Relaxed surfaces of TmAsS (Pnma)

Miller indices refer to the conventional cell with roughly a = 16.5 Å, b = 3.8 Å, c = 3.8 Å. A slab's termination, or an adsorbate's site, needn't be the most stable one. Unless it was free, the lattice is the bulk crystal's, which may come from another functional.

A (211) slab (20 As, 20 S and 20 Tm atoms), relaxed in r2SCAN:
60
Lattice="5.3426 0 0 -0.0328 17.5563 0 0 0 26.6052" pbc="T T F"
S 4.054 2.114 7.778
S 1.368 10.892 7.776
Tm 1.384 1.496 8.015
Tm 4.04 10.275 8.014
As 0.168 7.508 8.237
As 2.579 7.509 8.237
As 2.822 16.286 8.236
As 5.232 16.289 8.238
S 1.38 4.094 8.516
S 4.037 12.873 8.515
Tm 4.051 4.712 8.768
Tm 1.364 13.491 8.768
Tm 4.057 0.637 10.249
Tm 1.37 9.414 10.248
S 1.385 1.32 10.553
As 2.8 6.74 10.647
As 5.292 6.739 10.647
S 4.041 10.098 10.552
As 0.112 15.517 10.646
As 2.604 15.519 10.648
S 1.366 12.122 11.049
S 4.053 3.345 11.051
Tm 1.38 4.03 11.249
Tm 4.036 12.807 11.248
Tm 4.043 8.614 12.823
Tm 1.354 17.393 12.824
S 4.057 0.542 12.99
S 1.371 9.319 12.989
As 0.165 5.933 13.303
As 2.588 5.933 13.303
As 2.82 14.71 13.303
As 5.243 14.712 13.302
S 1.383 2.547 13.616
S 4.039 11.325 13.615
Tm 4.053 3.252 13.783
Tm 1.366 12.03 13.781
Tm 1.373 7.836 15.356
Tm 4.027 16.615 15.357
S 4.043 8.521 15.554
S 1.354 17.3 15.556
As 2.804 5.127 15.958
As 5.296 5.126 15.958
As 0.117 13.904 15.957
As 2.609 13.905 15.959
S 4.055 1.768 16.053
S 1.369 10.546 16.052
Tm 1.383 2.452 16.357
Tm 4.039 11.229 16.356
Tm 4.045 7.154 17.837
Tm 1.357 15.932 17.838
S 1.373 7.772 18.09
S 4.026 16.549 18.09
As 0.174 4.357 18.368
As 2.585 4.358 18.368
As 2.831 13.133 18.368
As 5.241 13.137 18.369
Tm 4.056 1.591 18.592
Tm 1.37 10.37 18.591
S 1.386 0.974 18.829
S 4.042 9.753 18.827

A (100) slab (4 As, 4 S and 4 Tm atoms), relaxed in r2SCAN:
12
Lattice="3.7662 0 0 0 3.7894 0 0 0 29.9293" pbc="T T F"
S 0.942 2.862 7.577
Tm 2.825 0.972 8.384
As 0.942 0.889 10.793
As 2.825 2.903 10.786
Tm 0.942 2.816 13.221
S 2.825 0.926 13.916
S 0.942 2.821 16.013
Tm 2.825 0.921 16.708
As 0.942 1.008 19.144
As 2.825 2.784 19.136
Tm 0.942 2.867 21.545
S 2.825 0.967 22.352
